Relaxed crystal structures

Tl2GeTe2 (R-3m), relaxed in r2SCAN+rVV10:
{"group": "R-3m", "cell": {"a": 4.425, "c": 27.504}, "sites": [["Te", "6c", 0, 0, 0.3909], ["Ge", "3a", 0, 0, 0], ["Tl", "6c", 0, 0, 0.2078]]}

In2SnTe2 (R-3m), relaxed in r2SCAN+rVV10:
{"group": "R-3m", "cell": {"a": 4.504, "c": 26.505}, "sites": [["Te", "6c", 0, 0, 0.4014], ["Sn", "3a", 0, 0, 0], ["In", "6c", 0, 0, 0.2004]]}

Tl2CdTe2 (R-3m), relaxed in r2SCAN+rVV10:
{"group": "R-3m", "cell": {"a": 4.431, "c": 27.922}, "sites": [["Te", "6c", 0, 0, 0.3928], ["Cd", "3a", 0, 0, 0], ["Tl", "6c", 0, 0, 0.2067]]}

Ac2Te2Se (R-3m), relaxed in r2SCAN+rVV10:
{"group": "R-3m", "cell": {"a": 4.738, "c": 31.423}, "sites": [["Ac", "6c", 0, 0, 0.3947], ["Se", "3a", 0, 0, 0], ["Te", "6c", 0, 0, 0.2195]]}

Tl2PbTe2 (R-3m), relaxed in r2SCAN+rVV10:
{"group": "R-3m", "cell": {"a": 4.52, "c": 29.63}, "sites": [["Te", "6c", 0, 0, 0.3997], ["Pb", "3a", 0, 0, 0], ["Tl", "6c", 0, 0, 0.1293]]}

Tl2PbTe2 (R-3m), relaxed in r2SCAN+rVV10:
{"group": "R-3m", "cell": {"a": 4.461, "c": 31.331}, "sites": [["Te", "6c", 0, 0, 0.2697], ["Pb", "3a", 0, 0, 0], ["Tl", "6c", 0, 0, 0.1247]]}

Tl2PbTe2 (R-3m), relaxed in r2SCAN:
{"group": "R-3m", "cell": {"a": 4.558, "c": 30.263}, "sites": [["Te", "6c", 0, 0, 0.3986], ["Pb", "3a", 0, 0, 0], ["Tl", "6c", 0, 0, 0.1272]]}

Tl2PbTe2 (R-3m), relaxed in rev-vdW-DF2:
{"group": "R-3m", "cell": {"a": 4.539, "c": 30.137}, "sites": [["Te", "6c", 0, 0, 0.3989], ["Pb", "3a", 0, 0, 0], ["Tl", "6c", 0, 0, 0.128]]}
